Relaxed crystal structures

KSbSe2 (P-1), relaxed in HSEsol:
{"group": "P-1", "cell": {"a": 6.456, "b": 6.433, "c": 12.377, "alpha": 98.24, "beta": 99.39, "gamma": 102.33}, "sites": [["K", "2i", 0.0562, 0.315, 0.1511], ["K", "2i", 0.4245, 0.7351, 0.5915], ["Sb", "2i", 0.0761, 0.1986, 0.6474], ["Sb", "2i", 0.4948, 0.7742, 0.0888], ["Se", "2i", 0.0591, 0.2097, 0.4054], ["Se", "2i", 0.102, 0.215, 0.8764], ["Se", "2i", 0.4805, 0.8217, 0.8664], ["Se", "2i", 0.4859, 0.2531, 0.6748]]}

NaScSe2 (R-3m), relaxed in HSEsol:
{"group": "R-3m", "cell": {"a": 3.885, "c": 20.555}, "sites": [["Na", "3a", 0, 0, 0], ["Sc", "3b", 0, 0, 0.5], ["Se", "6c", 0, 0, 0.2396]]}

Cu3BSe4 (I-42m), relaxed in HSEsol:
{"group": "I-42m", "cell": {"a": 5.233, "c": 10.565}, "sites": [["B", "2a", 0, 0, 0], ["Cu", "2b", 0, 0, 0.5], ["Cu", "4d", 0, 0.5, 0.25], ["Se", "8i", 0.2241, 0.2241, 0.1132]]}
